Relaxed structures from a DFT study of interstitial O in a stack of monoclinic ZrO2(010) between TiN(001) electrodes

They can include metastable forms and reference structures, such as a clean host or a free molecule. Learned potentials proposed many of the starting structures, and made any amorphous part.

A periodic cell (N60O113Ti60Zr56, net moment 0.5 μB), relaxed in r2SCAN:
289
Lattice="10.6607 0 0 3.6445 10.1684 0 0.1102 0.0105 29.9772" pbc="T T T"
Ti 3.176 0.567 0.042
Ti 5.59 2.375 0
N 5.877 4.403 0.019
Ti 3.807 4.842 0.018
N 12.352 5.237 0.019
Ti 10.27 5.707 0.018
Ti 6.192 6.488 0.042
N 6.485 8.63 0.041
Ti 4.478 8.943 0.005
N 7.6 1.881 0.053
Ti 7.912 3.992 0.083
Ti 12.645 7.256 0.067
N 10.617 7.772 0.051
Ti 8.553 8.134 0.075
Ti 10.881 9.926 0.085
Ti 1.065 0.983 2.012
Ti 9.994 3.526 2.027
Ti 12.98 9.476 2.032
Ti 5.217 0.169 2.09
N 3.142 0.59 2.097
N 9.655 1.423 2.054
Ti 7.611 1.858 2.132
N 5.549 2.289 2.077
Ti 3.466 2.726 2.064
N 1.396 3.121 2.073
N 7.937 3.977 2.095
Ti 5.861 4.408 2.124
N 3.787 4.831 2.077
Ti 12.373 5.247 2.103
N 10.299 5.66 2.103
Ti 8.235 6.102 2.147
N 6.171 6.516 2.106
Ti 4.099 6.921 2.108
N 12.682 7.352 2.111
Ti 10.621 7.769 2.131
N 8.55 8.21 2.125
Ti 6.467 8.624 2.114
N 4.395 9.026 2.05
N 10.923 9.899 2.134
N 0.883 0.816 3.97
N 3.666 2.849 4.024
N 5.193 0.172 4.213
Ti 3.137 0.571 4.195
Ti 9.659 1.409 4.193
N 7.607 1.852 4.226
Ti 5.557 2.29 4.21
Ti 1.359 3.193 4.153
N 10.008 3.535 4.227
Ti 7.95 3.966 4.225
N 5.88 4.41 4.224
Ti 3.795 4.846 4.201
N 12.367 5.225 4.237
Ti 10.304 5.66 4.24
N 8.237 6.089 4.233
Ti 6.177 6.508 4.213
N 4.095 6.934 4.204
Ti 12.665 7.355 4.206
Ti 8.552 8.215 4.229
N 6.476 8.654 4.225
Ti 4.37 9.027 4.181
N 12.972 9.456 4.219
Ti 10.941 9.893 4.227
N 10.611 7.784 4.254
O 2.206 1.879 5.253
Ti 5.23 0.151 6.328
N 9.682 1.424 6.348
Ti 7.611 1.83 6.335
Ti 3.492 2.73 6.322
N 7.913 3.965 6.329
N 3.786 4.815 6.312
Ti 8.243 6.081 6.322
N 6.167 6.511 6.322
Ti 4.087 6.95 6.299
N 12.685 7.378 6.339
N 8.549 8.198 6.347
Ti 6.486 8.584 6.344
N 4.407 9.072 6.331
N 10.93 9.901 6.343
Ti 1.028 0.957 6.382
N 5.519 2.281 6.355
Ti 9.948 3.573 6.439
Ti 5.872 4.413 6.357
Ti 12.366 5.312 6.412
N 10.293 5.684 6.357
Ti 10.617 7.791 6.395
Ti 12.993 9.459 6.404
N 3.255 0.385 6.489
N 1.268 3.355 6.559
N 5.234 0.144 8.436
N 1.074 1.032 8.425
Ti 9.65 1.45 8.432
Ti 5.504 2.217 8.444
N 3.475 2.699 8.379
Ti 1.467 3.067 8.442
Ti 7.869 3.943 8.391
Ti 3.816 4.854 8.366
Ti 10.233 5.666 8.418
N 8.234 6.068 8.41
Ti 6.178 6.526 8.399
N 4.108 6.954 8.384
Ti 12.769 7.421 8.414
Ti 8.488 8.223 8.406
Ti 4.484 9.019 8.405
Ti 10.878 9.946 8.397
Ti 3.193 0.591 8.471
N 7.578 1.821 8.493
N 5.851 4.397 8.485
N 12.39 5.296 8.539
N 10.602 7.785 8.531
N 9.954 3.561 8.631
N 6.49 8.608 8.553
N 13.035 9.5 8.589
O 3.039 0.478 10.443
O 3.859 4.812 10.434
O 6.223 6.527 10.438
O 1.354 3.265 10.507
O 4.497 9.095 10.479
O 11.042 9.784 10.481
O 5.578 2.386 10.618
O 7.809 3.701 10.556
O 8.442 8.207 10.601
O 9.486 1.48 10.695
Zr 5.847 4.556 10.696
Zr 2.005 5.36 10.716
O 10.461 5.633 10.701
O 12.618 7.466 10.655
Zr 10.361 7.784 10.698
Zr 9.796 3.644 10.839
Zr 13.25 9.499 10.84
Zr 6.438 8.489 11.016
Zr 7.209 1.519 11.282
Zr 1.793 1.502 11.547
O 0.545 0.366 12.722
O 10.8 3.064 12.67
O 5.488 4.736 12.747
O 12.309 9.939 12.732
O 6.037 0.506 12.782
O 2.422 5.296 12.801
O 5.357 7.579 12.779
O 10.59 7.633 12.792
O 6.824 9.776 12.771
O 8.355 5.153 12.856
O 2.825 2.373 13.005
O 7.979 2.452 13.022
Zr 9.727 1.42 13.707
Zr 4.164 6.119 13.727
Zr 4.417 1.18 13.768
Zr 9.45 6.345 13.938
Zr 1.481 3.855 14.113
Zr 6.96 4.108 14.054
Zr 10.849 9.311 14.082
Zr 5.496 9.103 14.19
O 4.979 2.88 14.722
O 3.794 7.92 14.758
O 9.063 8.142 14.751
O 10.33 2.814 15.108
O 10.836 5.346 15.054
O 8.655 0.368 15.246
O 5.463 5.375 15.238
O 3.344 0.291 15.282
O 2.837 5.264 15.278
O 0.672 0.249 15.36
O 5.99 0.332 15.387
O 8.114 5.411 15.373
O 2.258 2.838 15.627
O 11.803 8.018 15.566
O 7.493 2.948 15.701
O 6.488 8.005 15.665
Zr 4.039 3.869 16.278
Zr 13.569 9.074 16.263
Zr 9.256 3.884 16.418
Zr 8.258 9.107 16.372
Zr 11.972 6.278 16.715
Zr 2.003 1.141 16.808
Zr 7.337 1.19 16.813
Zr 6.602 6.269 16.786
O 2.975 7.34 17.406
O 3.829 2.193 17.467
O 8.314 7.361 17.455
O 9.076 2.235 17.578
O 10.514 4.912 17.735
O 5.168 4.864 17.796
O 2.503 4.864 17.906
O 4.228 9.915 17.851
O 9.566 9.949 17.884
O 12.234 9.946 17.91
O 6.891 9.952 17.94
O 7.836 4.882 17.961
O 1.098 2.253 18.222
O 10.994 7.33 18.245
O 6.441 2.267 18.279
O 5.638 7.304 18.294
Zr 3.891 6.232 18.905
Zr 9.257 6.264 18.931
Zr 10.051 1.121 18.98
Zr 4.726 1.176 18.994
Zr 6.522 4.003 19.396
Zr 11.87 3.979 19.358
Zr 5.645 9.042 19.393
Zr 10.974 9.07 19.4
O 4.765 2.931 20.061
O 10.114 2.89 20.061
O 3.883 7.971 20.068
O 9.236 7.982 20.101
O 2.613 5.392 20.437
O 10.621 5.364 20.427
O 0.804 0.271 20.485
O 3.466 0.267 20.501
O 6.126 0.286 20.528
O 8.782 0.266 20.515
O 5.279 5.386 20.499
O 7.959 5.389 20.46
O 2.132 2.89 20.804
O 7.402 2.903 20.877
O 6.594 8.004 20.895
O 11.858 7.992 20.902
Zr 9.172 3.932 21.5
Zr 3.84 3.991 21.52
Zr 13.64 9.001 21.536
Zr 8.328 9.037 21.582
Zr 2.088 1.146 21.984
Zr 11.863 6.223 21.978
Zr 6.57 6.263 22.001
Zr 7.36 1.225 22.091
O 3.795 2.295 22.651
O 9.094 2.259 22.701
O 2.843 7.346 22.721
O 8.262 7.359 22.827
O 10.479 4.788 22.928
O 4.211 9.925 22.977
O 9.505 10.066 23.016
O 2.464 4.814 23.088
O 5.139 4.839 23.057
O 7.772 4.844 23.099
O 1.024 2.265 23.304
O 5.46 7.356 23.311
O 6.864 10.103 23.363
O 10.869 7.271 23.464
O 12.126 10.084 23.464
O 6.43 2.338 23.566
Zr 10.145 1.178 24.142
Zr 9.267 5.958 24.119
Zr 3.832 6.206 24.146
Zr 4.701 1.422 24.262
Zr 10.591 9.016 24.529
Zr 12.051 3.793 24.625
Zr 5.517 8.956 24.578
Zr 6.385 4.21 24.697
O 2.755 2.585 25.478
O 10.246 2.644 25.507
O 10.65 5.007 25.542
O 4.007 7.79 25.485
O 5.628 0.076 25.608
O 0.84 0.287 25.577
O 5.178 2.889 25.643
O 2.397 5.638 25.599
O 5.195 5.553 25.608
O 9.635 7.396 25.644
O 7.958 5.216 25.68
O 6.9 8.27 25.796
O 11.96 8.671 25.951
Zr 11.514 6.643 26.525
Zr 7.838 6.979 26.908
Zr 3.785 2.983 27.311
Zr 4.321 6.754 27.283
Zr 10.16 3.641 27.392
Zr 1.305 0.846 27.573
Zr 5.424 0.167 27.715
O 3.341 0.83 27.722
Zr 12.894 9.448 27.748
O 9.898 1.337 27.821
O 1.488 3.01 27.816
O 3.87 4.866 27.932
O 10.36 5.661 27.912
O 12.935 7.293 27.912
O 4.389 9.013 27.898
O 5.554 2.21 28.004
O 6.204 6.579 27.973
O 8.711 8.335 28.034
O 11.024 10.061 28.007
N 1.204 0.969 29.827
N 10.08 3.567 29.795
N 3.574 2.748 29.885
Ti 1.488 3.228 29.948
N 4.213 6.926 29.908
N 13.081 9.468 29.887
N 5.32 0.176 29.952
Ti 9.716 1.472 29.96
N 8.34 6.099 29.968

A periodic cell (N60O113Ti60Zr56, net moment 0.6 μB), relaxed in r2SCAN:
289
Lattice="10.6607 0 0 3.6445 10.1684 0 0.1102 0.0105 29.9772" pbc="T T T"
N 7.6 1.883 0.044
Ti 5.585 2.374 0.023
N 5.872 4.406 0.039
Ti 3.79 4.834 0.041
N 12.353 5.23 0.026
Ti 10.277 5.712 0.021
Ti 6.179 6.487 0.03
N 10.614 7.775 0.041
N 6.477 8.634 0.038
Ti 4.472 8.951 0.025
Ti 3.176 0.596 0.06
Ti 7.908 3.976 0.086
Ti 12.643 7.261 0.069
Ti 8.547 8.144 0.051
Ti 10.885 9.934 0.087
Ti 1.074 0.997 2.028
N 1.413 3.105 2.044
Ti 10.012 3.498 2.04
Ti 12.991 9.466 2.03
Ti 5.225 0.186 2.086
N 3.149 0.596 2.082
N 9.674 1.393 2.054
Ti 7.618 1.852 2.123
N 5.533 2.293 2.103
Ti 3.461 2.723 2.081
N 7.929 3.973 2.111
Ti 5.855 4.403 2.142
N 3.774 4.82 2.103
Ti 12.352 5.223 2.112
N 10.294 5.663 2.107
Ti 8.22 6.119 2.127
N 6.144 6.524 2.092
Ti 4.081 6.926 2.118
N 12.679 7.348 2.116
Ti 10.613 7.788 2.117
N 8.545 8.244 2.101
Ti 6.471 8.641 2.107
N 4.403 9.045 2.079
N 10.932 9.905 2.134
N 10.119 3.276 4.041
Ti 10.351 5.76 4.149
N 8.098 6.354 4.097
N 5.213 0.18 4.21
Ti 3.145 0.602 4.172
N 1.091 0.981 4.182
Ti 9.691 1.361 4.187
N 7.603 1.851 4.235
Ti 5.502 2.259 4.226
N 3.462 2.704 4.197
Ti 1.41 3.097 4.212
Ti 7.889 3.886 4.181
N 5.87 4.389 4.237
Ti 3.775 4.819 4.207
N 12.344 5.245 4.24
Ti 6.128 6.543 4.216
N 4.092 6.942 4.212
Ti 12.71 7.39 4.225
N 10.617 7.786 4.248
Ti 8.532 8.287 4.22
N 6.463 8.664 4.216
Ti 4.388 9.056 4.2
N 13.002 9.463 4.224
Ti 10.946 9.887 4.224
O 9.146 4.811 5.239
Ti 5.204 0.17 6.322
N 3.141 0.588 6.322
Ti 1.072 1.031 6.324
Ti 3.45 2.681 6.304
N 1.375 3.13 6.327
N 3.78 4.822 6.315
Ti 8.254 6.113 6.315
N 6.189 6.517 6.319
Ti 4.093 6.957 6.299
N 8.543 8.2 6.343
Ti 6.485 8.637 6.326
N 4.414 9.07 6.325
N 10.93 9.906 6.349
N 9.674 1.443 6.355
Ti 7.585 1.787 6.354
N 5.51 2.26 6.367
Ti 9.984 3.513 6.4
Ti 5.819 4.405 6.366
Ti 12.402 5.238 6.401
N 12.709 7.386 6.355
Ti 10.626 7.835 6.415
Ti 13.017 9.5 6.415
N 7.745 3.788 6.521
N 10.49 5.819 6.576
N 5.195 0.156 8.422
Ti 3.145 0.61 8.449
N 1.077 1.034 8.439
Ti 9.661 1.41 8.439
Ti 5.46 2.206 8.445
N 3.457 2.693 8.405
Ti 1.477 3.079 8.394
Ti 7.857 3.919 8.424
Ti 3.828 4.825 8.372
N 8.233 6.082 8.368
Ti 6.158 6.548 8.387
N 4.117 6.962 8.378
Ti 12.798 7.409 8.413
Ti 8.488 8.27 8.405
Ti 4.478 9.074 8.386
Ti 10.874 9.933 8.411
N 7.568 1.798 8.527
N 5.848 4.393 8.505
N 12.41 5.275 8.537
Ti 10.227 5.692 8.454
N 6.479 8.639 8.528
N 9.957 3.568 8.598
N 10.6 7.791 8.561
N 13.042 9.491 8.591
O 3.05 0.483 10.426
O 3.866 4.824 10.438
O 6.234 6.535 10.429
O 1.348 3.245 10.486
O 4.502 9.104 10.473
O 11.048 9.785 10.492
O 5.571 2.4 10.643
O 7.819 3.699 10.571
O 8.441 8.216 10.589
O 9.502 1.473 10.695
Zr 5.848 4.569 10.713
Zr 2.003 5.346 10.71
O 10.465 5.626 10.698
O 12.621 7.462 10.666
Zr 10.362 7.798 10.718
Zr 9.819 3.619 10.839
Zr 13.256 9.488 10.858
Zr 6.437 8.499 11.009
Zr 7.207 1.53 11.27
Zr 1.797 1.496 11.528
O 0.546 0.364 12.717
O 10.802 3.069 12.668
O 12.32 9.922 12.744
O 6.042 0.501 12.781
O 5.486 4.739 12.754
O 2.425 5.291 12.801
O 5.35 7.582 12.772
O 10.591 7.625 12.801
O 6.823 9.775 12.759
O 8.342 5.159 12.862
O 2.822 2.369 12.995
O 7.984 2.445 13.021
Zr 9.73 1.415 13.71
Zr 4.161 6.12 13.729
Zr 4.417 1.181 13.758
Zr 9.446 6.34 13.946
Zr 1.486 3.853 14.11
Zr 6.959 4.104 14.06
Zr 10.849 9.31 14.087
Zr 5.495 9.104 14.184
O 4.98 2.878 14.718
O 3.795 7.919 14.76
O 9.062 8.14 14.754
O 10.331 2.811 15.107
O 10.836 5.34 15.057
O 8.655 0.366 15.249
O 5.463 5.373 15.24
O 3.345 0.29 15.273
O 2.838 5.263 15.279
O 0.671 0.248 15.357
O 5.99 0.33 15.389
O 8.114 5.406 15.379
O 2.261 2.837 15.624
O 11.804 8.016 15.569
O 7.493 2.945 15.703
O 6.487 8.003 15.663
Zr 4.041 3.867 16.277
Zr 13.57 9.072 16.265
Zr 9.258 3.879 16.42
Zr 8.256 9.107 16.371
Zr 11.971 6.275 16.717
Zr 2.003 1.14 16.805
Zr 7.337 1.187 16.816
Zr 6.601 6.269 16.788
O 2.975 7.337 17.407
O 3.831 2.19 17.464
O 8.313 7.36 17.456
O 9.076 2.231 17.579
O 10.513 4.909 17.738
O 5.168 4.861 17.797
O 2.502 4.861 17.907
O 4.228 9.912 17.85
O 9.565 9.946 17.886
O 12.234 9.942 17.913
O 6.889 9.95 17.938
O 7.835 4.88 17.963
O 1.099 2.25 18.221
O 10.993 7.327 18.247
O 6.441 2.264 18.281
O 5.637 7.302 18.296
Zr 3.89 6.228 18.907
Zr 9.256 6.262 18.933
Zr 10.051 1.118 18.982
Zr 4.725 1.174 18.995
Zr 6.522 4.001 19.397
Zr 11.869 3.976 19.359
Zr 5.644 9.04 19.394
Zr 10.973 9.068 19.402
O 4.763 2.929 20.059
O 10.113 2.887 20.062
O 3.882 7.969 20.069
O 9.235 7.979 20.103
O 2.611 5.389 20.438
O 10.619 5.361 20.429
O 0.804 0.268 20.486
O 3.465 0.263 20.501
O 6.125 0.284 20.529
O 8.781 0.263 20.517
O 5.277 5.384 20.5
O 7.958 5.386 20.462
O 2.129 2.887 20.805
O 7.401 2.9 20.879
O 6.591 8.002 20.898
O 11.856 7.989 20.904
Zr 9.17 3.929 21.503
Zr 3.838 3.988 21.521
Zr 13.639 8.998 21.538
Zr 8.326 9.035 21.584
Zr 2.086 1.142 21.986
Zr 11.861 6.221 21.98
Zr 6.568 6.26 22.003
Zr 7.359 1.222 22.093
O 3.796 2.288 22.646
O 9.094 2.255 22.702
O 2.84 7.343 22.722
O 8.26 7.357 22.828
O 10.476 4.785 22.932
O 4.211 9.919 22.98
O 9.505 10.063 23.017
O 2.461 4.811 23.088
O 5.135 4.836 23.058
O 7.77 4.841 23.1
O 1.023 2.261 23.306
O 5.458 7.351 23.314
O 6.863 10.1 23.364
O 10.865 7.268 23.466
O 12.125 10.081 23.467
O 6.427 2.338 23.563
Zr 10.146 1.173 24.145
Zr 9.262 5.956 24.122
Zr 3.828 6.203 24.148
Zr 4.699 1.422 24.262
Zr 10.59 9.012 24.531
Zr 12.046 3.793 24.624
Zr 5.521 8.95 24.583
Zr 6.382 4.208 24.699
O 2.772 2.603 25.46
O 10.24 2.639 25.507
O 10.644 5.004 25.546
O 4.006 7.788 25.487
O 5.626 0.072 25.606
O 0.852 0.289 25.58
O 5.18 5.538 25.611
O 2.39 5.642 25.6
O 9.633 7.393 25.648
O 5.194 2.875 25.652
O 7.949 5.219 25.68
O 6.898 8.253 25.799
O 11.958 8.667 25.955
Zr 11.508 6.64 26.53
Zr 7.843 6.974 26.921
Zr 3.786 2.991 27.305
Zr 4.313 6.75 27.286
Zr 10.159 3.633 27.398
Zr 1.308 0.832 27.581
Zr 5.432 0.19 27.71
O 3.345 0.84 27.707
O 9.905 1.329 27.823
O 1.49 3.006 27.804
Zr 12.892 9.44 27.752
O 3.864 4.867 27.946
O 10.352 5.657 27.915
O 12.932 7.288 27.916
O 4.389 9.007 27.903
O 5.551 2.226 28.017
O 6.196 6.571 27.972
O 8.708 8.356 28.024
O 11.026 10.066 28.005
N 1.212 0.969 29.835
N 10.086 3.553 29.795
N 5.315 0.184 29.949
N 3.566 2.744 29.892
Ti 1.499 3.216 29.936
N 4.21 6.928 29.918
N 13.084 9.467 29.893
Ti 9.718 1.458 29.961
N 8.327 6.114 29.959

A periodic cell (N60O113Ti60Zr56, net moment 0.6 μB), relaxed in r2SCAN:
289
Lattice="10.6607 0 0 3.6445 10.1684 0 0.1102 0.0105 29.9772" pbc="T T T"
Ti 5.571 2.366 0.033
N 5.868 4.406 0.044
N 12.356 5.263 0.046
Ti 10.256 5.731 0.026
N 8.22 6.1 0.003
Ti 4.487 8.912 0.002
Ti 3.176 0.568 0.06
N 7.601 1.884 0.07
Ti 7.892 4 0.092
Ti 3.824 4.84 0.059
Ti 6.19 6.478 0.057
Ti 12.639 7.304 0.077
N 10.606 7.805 0.058
Ti 8.55 8.146 0.089
N 6.484 8.611 0.061
Ti 10.863 9.94 0.1
N 1.346 2.644 1.461
Ti 10.035 3.549 1.917
Ti 12.974 9.474 2.047
Ti 5.216 0.189 2.119
N 3.141 0.569 2.09
Ti 1.056 0.806 2.076
N 9.672 1.437 2.09
N 5.482 2.305 2.118
Ti 3.353 2.726 2.084
N 7.97 3.971 2.117
Ti 5.858 4.385 2.147
N 3.771 4.839 2.125
N 10.288 5.707 2.131
N 6.167 6.503 2.128
Ti 4.106 6.949 2.146
N 12.688 7.432 2.145
Ti 10.616 7.798 2.144
N 8.548 8.219 2.144
Ti 6.475 8.626 2.143
N 4.397 8.988 2.091
Ti 7.624 1.882 2.172
Ti 12.341 5.427 2.171
Ti 8.241 6.092 2.17
N 10.925 9.926 2.153
N 1.354 3.504 2.512
N 5.206 0.177 4.227
Ti 3.123 0.609 4.184
N 1.075 1.036 4.196
Ti 9.685 1.359 4.214
N 7.608 1.874 4.25
Ti 5.5 2.292 4.235
N 3.46 2.718 4.231
Ti 7.856 3.996 4.245
Ti 3.79 4.833 4.23
Ti 6.17 6.511 4.249
N 4.102 6.952 4.234
N 6.479 8.642 4.244
N 13.004 9.513 4.247
O 9.972 3.579 4.306
N 5.848 4.4 4.252
N 12.369 5.297 4.299
Ti 10.314 5.772 4.261
N 8.236 6.098 4.251
Ti 12.692 7.425 4.265
N 10.613 7.811 4.276
Ti 8.54 8.226 4.251
Ti 4.41 9.076 4.257
Ti 10.934 9.904 4.263
Ti 1.459 3.115 4.438
Ti 5.211 0.187 6.325
N 3.148 0.595 6.348
Ti 1.084 1.038 6.342
Ti 7.61 1.852 6.33
Ti 3.473 2.691 6.344
N 7.92 3.978 6.343
N 3.788 4.839 6.339
Ti 8.251 6.094 6.335
N 6.171 6.531 6.335
Ti 4.092 6.966 6.313
Ti 6.488 8.642 6.343
N 4.413 9.083 6.349
N 9.675 1.453 6.363
N 5.537 2.287 6.368
N 1.392 3.149 6.442
Ti 5.857 4.415 6.384
Ti 12.372 5.281 6.408
N 10.302 5.679 6.368
N 12.689 7.396 6.367
Ti 10.609 7.794 6.419
N 8.547 8.223 6.356
Ti 13.003 9.516 6.434
N 10.928 9.918 6.359
Ti 9.964 3.567 6.509
N 5.209 0.172 8.426
Ti 9.663 1.441 8.445
N 3.478 2.7 8.429
Ti 1.48 3.071 8.425
Ti 7.882 3.951 8.407
Ti 3.826 4.851 8.383
Ti 10.233 5.677 8.431
N 8.24 6.087 8.412
Ti 6.17 6.555 8.397
N 4.112 6.973 8.388
Ti 12.784 7.41 8.418
Ti 8.479 8.258 8.408
Ti 4.482 9.084 8.4
Ti 10.874 9.966 8.4
Ti 3.176 0.614 8.478
N 1.08 1.042 8.463
N 7.581 1.831 8.492
Ti 5.483 2.235 8.454
N 5.853 4.411 8.497
N 12.398 5.288 8.543
N 10.598 7.801 8.538
N 6.484 8.649 8.534
N 9.972 3.562 8.629
N 13.038 9.503 8.6
O 3.057 0.49 10.44
O 3.871 4.846 10.443
O 6.23 6.545 10.44
O 1.371 3.261 10.516
O 4.503 9.11 10.482
O 11.04 9.79 10.484
O 5.584 2.4 10.629
O 7.819 3.711 10.565
O 8.441 8.225 10.587
O 9.485 1.476 10.696
Zr 5.865 4.573 10.706
Zr 2.006 5.353 10.722
O 10.46 5.637 10.698
O 12.615 7.468 10.662
Zr 10.359 7.786 10.7
Zr 9.816 3.633 10.809
Zr 13.25 9.497 10.854
Zr 6.437 8.501 11.022
Zr 7.208 1.524 11.29
Zr 1.789 1.497 11.539
O 0.534 0.362 12.721
O 10.793 3.064 12.671
O 12.301 9.939 12.736
O 6.03 0.503 12.784
O 5.477 4.734 12.751
O 2.415 5.291 12.806
O 5.35 7.578 12.78
O 10.58 7.633 12.794
O 6.814 9.774 12.767
O 8.315 5.177 12.866
O 2.814 2.364 13.007
O 7.969 2.452 13.032
Zr 9.722 1.422 13.708
Zr 4.158 6.115 13.728
Zr 4.41 1.18 13.768
Zr 9.439 6.342 13.942
Zr 1.473 3.847 14.113
Zr 6.949 4.108 14.063
Zr 10.843 9.308 14.086
Zr 5.49 9.098 14.193
O 4.974 2.877 14.723
O 3.789 7.916 14.76
O 9.057 8.138 14.755
O 10.327 2.808 15.111
O 10.83 5.34 15.054
O 8.652 0.362 15.248
O 5.458 5.372 15.241
O 3.341 0.284 15.28
O 2.833 5.259 15.281
O 0.67 0.243 15.363
O 5.986 0.327 15.391
O 8.113 5.404 15.384
O 2.254 2.833 15.63
O 11.798 8.011 15.569
O 7.487 2.944 15.709
O 6.483 7.998 15.668
Zr 4.034 3.864 16.282
Zr 13.565 9.068 16.267
Zr 9.253 3.877 16.423
Zr 8.255 9.101 16.377
Zr 11.97 6.27 16.715
Zr 2.001 1.134 16.809
Zr 7.336 1.183 16.816
Zr 6.601 6.263 16.791
O 2.974 7.331 17.407
O 3.831 2.183 17.464
O 8.313 7.354 17.458
O 9.077 2.224 17.579
O 10.514 4.904 17.738
O 5.168 4.856 17.799
O 2.502 4.854 17.909
O 4.227 9.905 17.853
O 6.888 9.944 17.942
O 9.565 9.94 17.888
O 12.232 9.936 17.913
O 7.836 4.874 17.968
O 1.1 2.242 18.228
O 6.442 2.256 18.287
O 5.638 7.294 18.3
O 10.994 7.321 18.251
Zr 3.889 6.222 18.909
Zr 9.257 6.255 18.936
Zr 10.049 1.11 18.983
Zr 4.725 1.167 18.996
Zr 6.522 3.994 19.399
Zr 11.87 3.968 19.362
Zr 5.644 9.032 19.397
Zr 10.973 9.06 19.404
O 4.759 2.926 20.054
O 10.111 2.881 20.059
O 3.879 7.962 20.068
O 9.234 7.974 20.103
O 2.613 5.379 20.443
O 10.622 5.353 20.429
O 0.803 0.261 20.488
O 3.465 0.254 20.502
O 6.124 0.278 20.531
O 8.78 0.251 20.515
O 5.279 5.377 20.503
O 7.961 5.379 20.467
O 2.126 2.88 20.813
O 7.397 2.896 20.884
O 6.591 7.995 20.904
O 11.851 7.98 20.913
Zr 9.174 3.918 21.503
Zr 3.843 3.977 21.524
Zr 13.639 8.987 21.541
Zr 8.328 9.028 21.588
Zr 2.089 1.129 21.986
Zr 11.865 6.207 21.983
Zr 6.573 6.25 22.005
Zr 7.357 1.213 22.094
O 3.81 2.268 22.632
O 9.102 2.236 22.69
O 2.852 7.322 22.716
O 8.273 7.346 22.828
O 10.479 4.776 22.928
O 4.217 9.902 22.977
O 9.507 10.053 23.02
O 2.463 4.792 23.1
O 5.142 4.821 23.061
O 7.778 4.836 23.112
O 1.034 2.246 23.315
O 5.469 7.338 23.32
O 6.866 10.089 23.371
O 10.882 7.252 23.482
O 12.126 10.065 23.464
O 6.43 2.33 23.563
Zr 10.145 1.153 24.139
Zr 9.275 5.945 24.126
Zr 3.837 6.189 24.149
Zr 4.694 1.43 24.272
Zr 10.585 9.004 24.53
Zr 12.07 3.765 24.636
Zr 5.536 8.935 24.589
Zr 6.404 4.197 24.705
O 2.849 2.588 25.417
O 10.202 2.633 25.479
O 10.668 4.995 25.539
O 4.009 7.774 25.481
O 5.616 0.061 25.608
O 0.853 0.276 25.573
O 5.202 5.528 25.614
O 2.41 5.629 25.613
O 9.632 7.385 25.649
O 5.252 2.86 25.675
O 7.99 5.166 25.713
O 6.901 8.204 25.805
O 11.952 8.669 25.963
Zr 11.518 6.638 26.525
Zr 7.861 6.942 26.946
Zr 3.841 2.979 27.303
Zr 10.073 3.652 27.339
Zr 4.322 6.741 27.28
Zr 1.302 0.802 27.588
Zr 5.421 0.164 27.707
O 3.348 0.836 27.679
O 1.456 3.006 27.685
O 9.894 1.311 27.807
Zr 12.878 9.439 27.765
O 3.865 4.862 27.949
O 10.313 5.682 27.89
O 12.925 7.282 27.927
O 4.385 8.966 27.892
O 5.586 2.199 28.023
O 6.203 6.559 27.988
O 8.695 8.343 28.048
O 11.014 10.057 28.023
Ti 1.518 3.392 29.663
N 10.072 3.575 29.707
N 1.216 0.837 29.764
N 3.58 2.756 29.81
N 4.216 6.918 29.931
N 13.072 9.482 29.908
N 5.305 0.182 29.963
Ti 9.695 1.477 29.972
